Relaxed surfaces of Sc5Zr2N9 (P4/mmm)

Miller indices refer to the conventional cell with roughly a = 3.2 Å, c = 19.2 Å. A slab's termination, or an adsorbate's site, needn't be the most stable one. Unless it was free, the lattice is the bulk crystal's, which may come from another functional.

A (001) slab (9 N, 5 Sc and 2 Zr atoms), relaxed in r2SCAN with the first 8 atoms held:
16
Lattice="3.1751 0 0 0 3.1751 0 0 0 31.9592" pbc="T T F"
Sc 0 0 13.237
N 1.588 1.588 13.16
N 0 0 15.443
Sc 1.588 1.588 15.47
Sc 0 0 17.698
N 1.588 1.588 17.698
Sc 1.588 1.588 19.926
N 0 0 19.953
N 1.588 1.588 7.45
N 1.588 1.588 8.557
N 0 0 10.961
Zr 1.588 1.588 10.973
Sc 0 0 22.134
N 1.588 1.588 22.245
Zr 1.588 1.588 24.356
N 0 0 24.482

A (110) slab (45 N, 25 Sc and 10 Zr atoms), relaxed in r2SCAN:
80
Lattice="4.4902 0 0 0 19.2634 0 0 0 23.9804" pbc="T T F"
N 2.245 9.066 7.313
N 2.245 10.198 7.313
N 2.245 0 7.527
N 0 2.238 7.527
N 2.245 4.526 7.531
N 2.245 14.738 7.531
N 0 17.025 7.527
Sc 0 0 7.56
Sc 2.245 2.202 7.56
Sc 0 4.432 7.569
N 0 6.606 7.562
Zr 2.245 6.65 7.603
Zr 2.245 12.613 7.603
N 0 12.657 7.562
Sc 0 14.832 7.569
Sc 2.245 17.061 7.56
N 0 0 9.728
N 2.245 2.242 9.725
N 0 4.508 9.744
N 2.245 6.696 9.684
N 2.245 12.567 9.684
N 0 14.756 9.744
N 2.245 17.021 9.725
Sc 2.245 0 9.753
Sc 0 2.222 9.753
Sc 2.245 4.437 9.78
Zr 0 6.771 9.765
N 0 9.064 9.808
N 0 10.199 9.808
Zr 0 12.492 9.765
Sc 2.245 14.827 9.78
Sc 0 17.042 9.753
Sc 0 0 11.99
N 2.245 0 11.99
N 0 2.242 11.99
Sc 2.245 2.218 11.99
Sc 0 4.461 11.99
N 2.245 4.526 11.99
N 0 6.689 11.99
Zr 2.245 6.795 11.99
N 2.245 9.06 11.99
N 2.245 10.203 11.99
Zr 2.245 12.469 11.99
N 0 12.574 11.99
N 2.245 14.738 11.99
Sc 0 14.802 11.99
N 0 17.021 11.99
Sc 2.245 17.046 11.99
Sc 2.245 0 14.227
Sc 0 2.222 14.228
Sc 2.245 4.437 14.201
N 0 4.508 14.236
Zr 0 6.771 14.215
N 0 9.064 14.173
N 0 10.199 14.173
Zr 0 12.492 14.215
N 0 14.756 14.236
Sc 2.245 14.827 14.201
Sc 0 17.042 14.228
N 0 0 14.253
N 2.245 2.242 14.255
N 2.245 6.696 14.296
N 2.245 12.567 14.296
N 2.245 17.021 14.255
Sc 0 0 16.42
Sc 2.245 2.202 16.42
Sc 0 4.432 16.412
N 2.245 4.526 16.449
N 0 6.606 16.418
Zr 2.245 6.65 16.377
Zr 2.245 12.613 16.377
N 0 12.657 16.418
N 2.245 14.738 16.449
Sc 0 14.832 16.412
Sc 2.245 17.061 16.42
N 2.245 0 16.453
N 0 2.238 16.453
N 0 17.025 16.453
N 2.245 9.066 16.668
N 2.245 10.198 16.668

A (112) slab (45 N, 25 Sc and 10 Zr atoms), relaxed in r2SCAN:
80
Lattice="4.4902 0 0 0 19.7799 0 0 0 26.8157" pbc="T T F"
N 2.245 11.988 7.399
Zr 0 12.039 7.487
N 0 14.021 7.938
Sc 2.245 14.123 8.018
N 2.245 16.206 8.519
Sc 0 16.26 8.582
N 2.245 7.846 8.843
N 2.245 8.932 9.072
N 0 18.365 9.089
Sc 2.245 18.372 9.13
N 0 11.35 9.43
Zr 2.245 11.303 9.546
Sc 0 0.714 9.687
N 2.245 0.737 9.66
N 2.245 13.452 10.089
N 0 2.94 10.222
Sc 2.245 2.851 10.245
Sc 0 13.504 10.174
N 0 15.649 10.648
Sc 2.245 15.657 10.693
N 2.245 4.927 10.813
Zr 0 5.001 10.835
N 0 7.338 10.946
N 0 8.461 11.176
N 2.245 17.808 11.222
Sc 0 17.803 11.251
Zr 0 10.651 11.666
N 2.245 10.735 11.695
N 0 0.19 11.782
Sc 2.245 0.168 11.809
N 0 12.878 12.264
Sc 2.245 12.918 12.281
Sc 0 2.302 12.401
N 2.245 2.365 12.383
N 0 4.49 12.847
Sc 0 15.082 12.847
N 2.245 15.069 12.838
Zr 2.245 4.529 12.959
N 2.245 6.782 13.338
N 0 17.232 13.408
Sc 2.245 17.232 13.408
N 2.245 7.901 13.478
Zr 2.245 10.154 13.856
N 0 10.193 13.968
Sc 0 19.381 13.969
N 2.245 19.394 13.978
N 2.245 12.318 14.433
Sc 0 12.381 14.414
Sc 2.245 1.765 14.535
N 0 1.805 14.552
N 0 14.493 15.033
Sc 2.245 14.515 15.007
N 2.245 3.948 15.121
Zr 0 4.033 15.15
N 0 6.223 15.639
Sc 0 16.66 15.565
N 2.245 16.655 15.594
N 0 7.345 15.87
Zr 0 9.683 15.981
N 2.245 9.756 16.003
Sc 2.245 18.806 16.123
N 0 18.814 16.168
Sc 0 1.179 16.641
N 0 11.743 16.593
Sc 2.245 11.832 16.571
N 2.245 1.231 16.727
Sc 0 13.969 17.129
N 2.245 13.946 17.156
Zr 2.245 3.381 17.27
N 0 3.333 17.385
N 2.245 5.751 17.744
N 0 16.099 17.726
Sc 2.245 16.091 17.686
N 2.245 6.837 17.973
Sc 0 18.203 18.234
N 2.245 18.257 18.297
Sc 2.245 0.56 18.797
N 0 0.662 18.878
Zr 0 2.645 19.329
N 2.245 2.695 19.416

A (111) slab (45 N, 25 Sc and 10 Zr atoms), relaxed in r2SCAN with the first 30 atoms held:
80
Lattice="4.4902 0 0 2.2451 19.3938 0 0 0 25.8833" pbc="T T F"
Sc 2.245 3.651 11.029
N 4.49 3.727 11.038
N 2.245 5.883 11.289
Zr 4.49 5.936 11.295
N 4.49 8.225 11.562
N 4.49 9.35 11.693
Zr 4.49 11.638 11.96
N 2.245 11.691 11.966
N 4.49 13.847 12.217
Sc 2.245 13.923 12.226
N 2.245 16.114 12.482
Sc 4.49 16.141 12.485
Sc 2.245 18.354 12.743
N 4.49 18.354 12.743
Sc 2.245 1.173 13.001
N 4.49 1.2 13.004
Sc 4.49 3.391 13.259
N 2.245 3.468 13.268
N 4.49 5.623 13.519
Zr 2.245 5.676 13.525
N 2.245 7.965 13.792
N 2.245 9.09 13.923
Zr 2.245 11.379 14.19
N 4.49 11.431 14.196
N 2.245 13.587 14.447
Sc 4.49 13.663 14.456
Sc 2.245 15.881 14.715
N 4.49 15.854 14.712
N 2.245 18.094 14.973
Sc 4.49 18.094 14.973
N 2.245 12.333 7.524
Zr 4.49 12.381 7.601
N 4.49 14.405 7.785
Sc 2.245 14.514 7.855
N 2.245 16.663 8.048
Sc 4.49 16.721 8.102
N 4.49 18.884 8.312
Sc 2.245 18.89 8.352
Sc 2.245 1.677 8.602
N 4.49 1.71 8.571
N 2.245 3.982 8.836
Sc 4.49 3.893 8.85
N 4.49 6.036 9.105
Zr 2.245 6.102 9.182
N 2.245 8.453 9.315
N 2.245 9.583 9.464
N 4.49 11.976 9.627
Zr 2.245 11.879 9.739
N 2.245 14.147 9.987
Sc 4.49 14.21 10.055
N 4.49 16.401 10.232
Sc 2.245 16.415 10.274
N 2.245 18.629 10.5
Sc 4.49 18.625 10.533
Sc 4.49 1.442 10.781
N 2.245 1.464 10.751
N 2.245 0.921 15.249
Sc 4.49 0.908 15.216
Sc 2.245 3.111 15.444
N 4.49 3.175 15.494
N 2.245 5.359 15.836
Zr 4.49 5.447 15.751
N 4.49 7.736 16.066
N 4.49 8.865 16.22
Zr 4.49 11.209 16.311
N 2.245 11.278 16.369
N 4.49 13.332 16.649
Sc 2.245 13.424 16.632
N 2.245 15.607 16.908
Sc 4.49 15.644 16.879
Sc 2.245 17.834 17.137
N 4.49 17.824 17.17
Sc 2.245 0.621 17.392
N 4.49 0.645 17.429
Sc 4.49 2.821 17.635
N 2.245 2.898 17.691
Zr 2.245 4.984 17.879
N 4.49 4.969 17.935
N 2.245 7.366 18.514
N 2.245 8.449 18.742

A (113) slab (45 N, 25 Sc and 10 Zr atoms), relaxed in r2SCAN with the first 38 atoms held:
80
Lattice="4.4902 0 0 2.2451 20.407 0 0 0 27.9403" pbc="T T F"
Zr 4.49 9.579 11.739
N 2.245 9.629 11.756
N 4.49 3.368 11.946
N 2.245 16.702 11.851
Sc 4.49 16.702 11.851
Zr 2.245 3.418 11.963
N 4.49 11.678 12.472
Sc 2.245 11.75 12.498
Sc 2.245 18.805 12.586
N 4.49 18.831 12.595
N 2.245 5.593 12.724
N 2.245 6.663 13.097
N 2.245 13.832 13.226
Sc 4.49 13.858 13.235
Sc 2.245 0.506 13.323
N 4.49 0.578 13.348
Zr 2.245 8.838 13.858
N 4.49 8.888 13.875
Sc 2.245 15.961 13.97
N 4.49 15.961 13.97
N 2.245 2.627 14.065
Zr 4.49 2.677 14.082
N 2.245 10.937 14.592
Sc 4.49 11.009 14.617
N 2.245 18.09 14.714
Sc 4.49 18.064 14.705
N 4.49 4.852 14.843
N 4.49 5.922 15.217
N 4.49 13.091 15.345
Sc 2.245 13.117 15.354
Sc 2.245 20.172 15.442
N 4.49 20.244 15.468
N 2.245 8.147 15.995
Zr 4.49 8.097 15.977
N 2.245 15.22 16.089
Sc 4.49 15.22 16.089
Zr 2.245 1.936 16.202
N 4.49 1.886 16.184
N 2.245 11.226 7.56
Zr 4.49 11.262 7.655
N 4.49 13.201 8.264
Sc 2.245 13.301 8.349
N 2.245 7.073 8.471
N 2.245 8.119 8.838
N 2.245 15.348 9.01
Sc 4.49 15.389 9.078
N 4.49 10.403 9.549
Zr 2.245 10.385 9.653
Sc 2.245 17.451 9.802
N 4.49 17.457 9.762
N 2.245 12.475 10.361
Sc 4.49 12.514 10.444
Sc 4.49 19.537 10.533
N 2.245 19.572 10.509
N 4.49 6.307 10.572
N 4.49 7.344 10.981
Sc 2.245 14.607 11.138
N 4.49 14.609 11.087
N 2.245 1.353 11.235
Sc 4.49 1.256 11.251
N 4.49 10.162 16.708
Sc 2.245 10.259 16.687
Sc 2.245 17.309 16.8
N 4.49 17.315 16.857
N 2.245 4.175 16.976
N 2.245 5.206 17.399
N 2.245 12.352 17.433
Sc 4.49 12.386 17.408
Sc 4.49 19.396 17.494
N 2.245 19.462 17.591
Sc 2.245 14.469 18.137
N 4.49 14.466 18.182
Zr 4.49 1.068 18.266
N 2.245 1.14 18.385
Sc 4.49 16.533 18.862
N 2.245 16.582 18.936
Sc 2.245 18.61 19.615
N 4.49 18.725 19.689
Zr 2.245 0.264 20.277
N 4.49 0.319 20.374
